Relaxed structures: Fm-3m Fe3Si(100) on C2/m CuAl(001)

3 cells of Fe3Si(100) on 2 of CuAl(001), with [011] along [010]; the film is strained by +2.4% and +0.3% in the plane and −1.5% along its normal. The learned potential PET-MAD placed the film on the substrate, for up to three pairs of terminations. DFT then relaxed up to 6 Å on each side of the interface, with the rest of the substrate held and the rest of the film rigid, and the same atoms of each slab alone.

The interface (30 Al, 30 Cu, 45 Fe and 15 Si atoms), relaxed in r2SCAN+rVV10:
120
Lattice="4.0622 0 0 0 11.932 0 0 0 43.2" pbc="T T F"
Cu 4.061 2.421 6.895
Cu 2.027 4.031 6.943
Cu 2.03 8.387 6.895
Cu 4.058 9.997 6.943
Al 4.059 0.181 8.021
Al 2.028 6.147 8.021
Al 2.029 2.011 8.094
Al 4.06 7.977 8.094
Al 4.056 4.26 8.431
Al 2.025 10.226 8.431
Cu 2.03 0.346 9.761
Cu 4.06 1.959 9.759
Cu 4.061 6.312 9.761
Cu 2.029 7.925 9.759
Al 2.03 2.704 11.035
Cu 4.059 4.131 11.024
Al 2.031 5.558 10.982
Al 4.061 8.67 11.035
Cu 2.028 10.097 11.024
Al 4.062 11.524 10.982
Cu 2.031 0.349 12.289
Cu 0 6.315 12.289
Cu 0 1.987 12.356
Cu 2.031 7.953 12.356
Al 0 4.069 13.6
Al 2.031 10.035 13.6
Al 0 0.113 13.816
Al 2.031 6.079 13.816
Al 2.031 2.123 14.031
Al 0 8.088 14.031
Cu 2.031 4.204 15.275
Cu 0 5.842 15.343
Cu 0 10.17 15.275
Cu 2.031 11.808 15.343
Al 0 0.62 16.647
Cu 2.031 2.064 16.621
Al 0 3.508 16.595
Al 2.031 6.586 16.647
Cu 0 8.03 16.621
Al 2.031 9.474 16.595
Cu 2.032 4.232 17.913
Cu 0 5.876 17.946
Cu 0.001 10.198 17.916
Cu 2.031 11.842 17.942
Al 2.032 1.976 19.22
Al 0.001 7.93 19.225
Al 2.032 9.981 19.428
Al 0.001 4.036 19.45
Al 0.001 0.051 19.623
Al 2.032 6.017 19.626
Cu 0.002 2.1 20.856
Cu 2.033 3.815 20.895
Cu 2.032 8.064 20.882
Cu 0.001 9.781 20.866
Cu 2.034 5.931 22.21
Cu 0.002 11.901 22.234
Al 2.033 1.722 22.25
Al 2.033 10.144 22.285
Al 0.002 4.111 22.384
Al 0.001 7.758 22.358
Fe 0.002 1.885 23.834
Fe 2.033 3.986 23.847
Fe 2.032 7.884 23.823
Fe 0.002 9.99 23.854
Fe 0.003 5.939 23.992
Fe 2.033 11.911 23.975
Fe 0.003 3.905 25.308
Fe 0.003 7.963 25.305
Si 2.034 1.991 25.385
Si 2.034 5.932 25.393
Si 2.034 9.882 25.379
Fe 0.003 11.904 25.394
Fe 0.003 1.962 26.728
Fe 2.034 3.949 26.722
Fe 0.003 5.934 26.695
Fe 2.034 7.92 26.716
Fe 0.003 9.911 26.725
Fe 2.034 11.901 26.719
Fe 2.034 1.959 28.098
Si 0.003 3.947 28.1
Fe 2.034 5.936 28.091
Si 0.003 7.922 28.096
Fe 2.034 9.909 28.096
Si 0.003 11.901 28.114
Fe 0.003 1.958 29.476
Fe 2.034 3.946 29.476
Fe 0.003 5.935 29.476
Fe 2.034 7.924 29.476
Fe 0.003 9.912 29.476
Fe 2.034 11.901 29.476
Si 2.034 1.958 30.858
Fe 0.003 3.946 30.858
Si 2.034 5.935 30.858
Fe 0.003 7.924 30.858
Si 2.034 9.912 30.858
Fe 0.003 11.901 30.858
Fe 0.003 1.958 32.239
Fe 2.034 3.946 32.239
Fe 0.003 5.935 32.239
Fe 2.034 7.924 32.239
Fe 0.003 9.912 32.239
Fe 2.034 11.901 32.239
Fe 2.034 1.958 33.62
Si 0.003 3.946 33.62
Fe 2.034 5.935 33.62
Si 0.003 7.924 33.62
Fe 2.034 9.912 33.62
Si 0.003 11.901 33.62
Fe 0.003 1.958 35.001
Fe 2.034 3.946 35.001
Fe 0.003 5.935 35.001
Fe 2.034 7.924 35.001
Fe 0.003 9.912 35.001
Fe 2.034 11.901 35.001
Si 2.034 1.958 36.382
Fe 0.003 3.946 36.382
Si 2.034 5.935 36.382
Fe 0.003 7.924 36.382
Si 2.034 9.912 36.382
Fe 0.003 11.901 36.382

The strained slab of Fm-3m Fe3Si(100) alone (45 Fe and 15 Si atoms), relaxed in r2SCAN+rVV10:
60
Lattice="4.0622 0 0 0 11.932 0 0 0 25.6" pbc="T T F"
Fe 0.005 1.962 6.516
Fe 2.035 3.951 6.514
Fe 0.005 5.939 6.516
Fe 2.035 7.928 6.514
Fe 0.005 9.916 6.516
Fe 2.035 11.905 6.514
Si 2.036 1.962 8.028
Fe 0.004 3.951 7.975
Si 2.036 5.939 8.028
Fe 0.004 7.928 7.975
Si 2.036 9.917 8.028
Fe 0.004 11.905 7.975
Fe 0.005 1.962 9.36
Fe 2.035 3.951 9.356
Fe 0.005 5.939 9.36
Fe 2.035 7.928 9.356
Fe 0.005 9.917 9.36
Fe 2.035 11.905 9.356
Fe 2.035 1.962 10.734
Si 0.004 3.951 10.734
Fe 2.035 5.939 10.734
Si 0.004 7.928 10.734
Fe 2.035 9.917 10.734
Si 0.004 11.905 10.734
Fe 0.004 1.962 12.109
Fe 2.036 3.951 12.109
Fe 0.004 5.939 12.109
Fe 2.036 7.928 12.109
Fe 0.004 9.917 12.109
Fe 2.036 11.905 12.109
Si 2.036 1.962 13.491
Fe 0.004 3.951 13.491
Si 2.036 5.939 13.491
Fe 0.004 7.928 13.491
Si 2.036 9.917 13.491
Fe 0.004 11.905 13.491
Fe 0.004 1.962 14.872
Fe 2.036 3.951 14.872
Fe 0.004 5.939 14.872
Fe 2.036 7.928 14.872
Fe 0.004 9.917 14.872
Fe 2.036 11.905 14.872
Fe 2.036 1.962 16.253
Si 0.004 3.951 16.253
Fe 2.036 5.939 16.253
Si 0.004 7.928 16.253
Fe 2.036 9.917 16.253
Si 0.004 11.905 16.253
Fe 0.004 1.962 17.634
Fe 2.036 3.951 17.634
Fe 0.004 5.939 17.634
Fe 2.036 7.928 17.634
Fe 0.004 9.917 17.634
Fe 2.036 11.905 17.634
Si 2.036 1.962 19.015
Fe 0.004 3.951 19.015
Si 2.036 5.939 19.015
Fe 0.004 7.928 19.015
Si 2.036 9.917 19.015
Fe 0.004 11.905 19.015

The interface (30 Al, 30 Cu, 45 Fe and 15 Si atoms), relaxed in r2SCAN+rVV10:
120
Lattice="4.0622 0 0 0 11.932 0 0 0 43.2" pbc="T T F"
Cu 4.055 0.29 7.013
Al 2.024 1.685 7.007
Cu 2.024 6.256 7.013
Al 4.056 7.652 7.007
Al 4.056 4.882 7.153
Al 2.025 10.848 7.153
Cu 4.058 2.494 8.158
Cu 2.026 4.038 8.204
Cu 2.026 8.46 8.158
Cu 4.057 10.004 8.204
Al 0 0.186 9.5
Al 2.031 6.152 9.5
Al 2.03 2.207 9.745
Al 4.061 8.173 9.745
Al 4.058 4.18 9.991
Al 2.027 10.146 9.991
Cu 2.03 0.324 11.206
Cu 4.061 1.933 11.239
Cu 4.061 6.29 11.206
Cu 2.03 7.899 11.239
Al 2.031 2.684 12.547
Cu 0 4.128 12.521
Al 2.031 5.571 12.495
Al 0 8.65 12.547
Cu 2.031 10.094 12.521
Al 0 11.537 12.495
Cu 2.031 0.349 13.799
Cu 0 6.315 13.799
Cu 0 1.987 13.866
Cu 2.031 7.953 13.866
Al 0 4.069 15.11
Al 2.031 10.035 15.11
Al 0 0.113 15.326
Al 2.031 6.079 15.326
Al 2.031 2.123 15.541
Al 0 8.088 15.541
Cu 2.031 4.204 16.785
Cu 0 10.17 16.785
Cu 0 5.842 16.853
Cu 2.031 11.808 16.853
Cu 2.031 2.059 18.131
Al 0 3.507 18.122
Cu 0 8.028 18.128
Al 2.031 9.474 18.124
Al 0 0.618 18.174
Al 2.031 6.588 18.172
Cu 2.032 4.218 19.433
Cu 0.001 5.865 19.433
Cu 0.001 10.182 19.437
Cu 2.032 11.828 19.437
Al 2.034 1.951 20.765
Al 0.002 7.92 20.761
Al 0.001 4.067 21.01
Al 2.032 10.046 21.031
Al 0.001 0.052 21.128
Al 2.031 6.022 21.133
Cu 2.034 3.828 22.343
Cu 0.003 2.09 22.377
Cu 2.034 8.052 22.354
Cu 0.001 9.77 22.385
Fe 2.035 1.744 23.769
Fe 0.006 4.152 23.805
Fe 2.05 5.91 23.789
Fe 0.005 7.687 23.79
Fe 2.034 10.129 23.792
Fe 0.029 11.875 23.764
Fe 0.01 1.973 25.214
Fe 0.01 9.852 25.229
Si 2.043 3.9 25.291
Si 2.042 7.94 25.269
Fe 0.023 5.924 25.371
Si 2.072 11.885 25.37
Fe 2.044 1.947 26.627
Fe 2.044 9.882 26.627
Fe 0.03 11.883 26.62
Fe 0.015 3.912 26.651
Fe 2.052 5.923 26.654
Fe 0.015 7.924 26.659
Si 0.016 1.928 28.015
Fe 2.048 3.927 28.022
Si 0.02 5.916 28.044
Fe 2.049 7.909 28.026
Si 0.016 9.908 28.023
Fe 2.054 11.882 28.012
Fe 2.05 1.94 29.401
Fe 0.019 3.929 29.401
Fe 2.05 5.918 29.401
Fe 0.019 7.906 29.401
Fe 2.05 9.895 29.401
Fe 0.019 11.884 29.401
Fe 0.019 1.94 30.782
Si 2.05 3.929 30.782
Fe 0.019 5.918 30.782
Si 2.05 7.906 30.782
Fe 0.019 9.895 30.782
Si 2.05 11.884 30.782
Fe 2.05 1.94 32.164
Fe 0.019 3.929 32.164
Fe 2.05 5.918 32.164
Fe 0.019 7.906 32.164
Fe 2.05 9.895 32.164
Fe 0.019 11.884 32.164
Si 0.019 1.94 33.545
Fe 2.05 3.929 33.545
Si 0.019 5.918 33.545
Fe 2.05 7.906 33.545
Si 0.019 9.895 33.545
Fe 2.05 11.884 33.545
Fe 2.05 1.94 34.926
Fe 0.019 3.929 34.926
Fe 2.05 5.918 34.926
Fe 0.019 7.906 34.926
Fe 2.05 9.895 34.926
Fe 0.019 11.884 34.926
Fe 0.019 1.94 36.307
Si 2.05 3.929 36.307
Fe 0.019 5.918 36.307
Si 2.05 7.906 36.307
Fe 0.019 9.895 36.307
Si 2.05 11.884 36.307

The interface (30 Al, 30 Cu, 45 Fe and 15 Si atoms), relaxed in r2SCAN+rVV10:
120
Lattice="4.0622 0 0 0 11.932 0 0 0 43.2" pbc="T T F"
Al 4.059 0.045 6.977
Al 2.025 2.29 6.986
Al 2.028 6.011 6.977
Al 4.056 8.256 6.986
Al 4.056 4.137 7.341
Al 2.025 10.103 7.341
Cu 2.03 0.354 8.541
Cu 4.061 6.32 8.541
Cu 4.059 1.963 8.578
Cu 2.028 7.929 8.578
Al 2.029 2.708 9.887
Cu 4.058 4.15 9.918
Al 2.03 5.584 9.852
Al 4.06 8.674 9.887
Cu 2.027 10.116 9.918
Al 4.061 11.55 9.852
Cu 2.029 0.366 11.177
Cu 4.06 1.979 11.201
Cu 4.06 6.332 11.177
Cu 2.029 7.945 11.201
Al 0 4.069 12.448
Al 2.031 10.035 12.448
Al 0 0.113 12.664
Al 2.031 6.079 12.664
Al 2.031 2.123 12.879
Al 0 8.088 12.879
Cu 2.031 4.204 14.123
Cu 0 10.17 14.123
Cu 0 5.842 14.191
Cu 2.031 11.808 14.191
Al 0 3.508 15.443
Al 2.031 9.474 15.443
Al 0 0.62 15.494
Cu 2.031 2.064 15.469
Al 2.031 6.586 15.494
Cu 0 8.03 15.469
Cu 2.031 4.252 16.747
Cu 0 10.218 16.747
Cu 0 5.889 16.814
Cu 2.031 11.855 16.814
Al 2.033 1.99 18.076
Al 0.002 7.964 18.072
Al 0.002 4.02 18.289
Al 2.032 9.996 18.299
Al 0.001 0.063 18.488
Al 2.032 6.031 18.483
Cu 2.035 8.1 19.735
Cu 0.003 2.139 19.751
Cu 2.035 3.779 19.768
Cu 0.003 9.739 19.794
Cu 2.039 5.945 21.049
Cu 0.003 11.915 21.047
Al 2.035 1.441 21.141
Al 0.008 7.39 21.145
Al 0.008 4.515 21.168
Al 2.035 10.474 21.168
Cu 2.042 3.777 22.347
Cu 2.042 8.127 22.311
Cu 0.007 2.16 22.356
Cu 0.005 9.745 22.387
Fe 2.045 5.958 23.722
Fe 0.04 11.919 23.71
Fe 2.044 1.831 23.847
Fe 0.02 4.108 23.858
Fe 0.022 7.787 23.865
Fe 2.041 10.052 23.85
Fe 0.017 1.988 25.261
Si 2.055 3.97 25.33
Si 2.055 7.932 25.338
Fe 0.017 9.915 25.265
Fe 0.025 5.947 25.377
Si 2.085 11.912 25.375
Fe 2.052 1.98 26.649
Fe 0.025 3.94 26.68
Fe 2.057 5.949 26.692
Fe 0.025 7.957 26.681
Fe 2.052 9.92 26.657
Fe 0.043 11.917 26.657
Fe 2.066 11.917 28.044
Si 0.025 1.958 28.055
Fe 2.058 3.956 28.055
Si 0.028 5.947 28.068
Fe 2.058 7.942 28.057
Si 0.025 9.943 28.055
Fe 2.06 1.972 29.435
Fe 0.029 3.961 29.435
Fe 2.06 5.949 29.435
Fe 0.029 7.938 29.435
Fe 2.06 9.927 29.435
Fe 0.029 11.916 29.435
Fe 0.029 1.972 30.817
Si 2.06 3.961 30.817
Fe 0.029 5.949 30.817
Si 2.06 7.938 30.817
Fe 0.029 9.927 30.817
Si 2.06 11.916 30.817
Fe 2.06 1.972 32.198
Fe 0.029 3.961 32.198
Fe 2.06 5.949 32.198
Fe 0.029 7.938 32.198
Fe 2.06 9.927 32.198
Fe 0.029 11.916 32.198
Si 0.029 1.972 33.579
Fe 2.06 3.961 33.579
Si 0.029 5.949 33.579
Fe 2.06 7.938 33.579
Si 0.029 9.927 33.579
Fe 2.06 11.916 33.579
Fe 2.06 1.972 34.96
Fe 0.029 3.961 34.96
Fe 2.06 5.949 34.96
Fe 0.029 7.938 34.96
Fe 2.06 9.927 34.96
Fe 0.029 11.916 34.96
Fe 0.029 1.972 36.341
Si 2.06 3.961 36.341
Fe 0.029 5.949 36.341
Si 2.06 7.938 36.341
Fe 0.029 9.927 36.341
Si 2.06 11.916 36.341
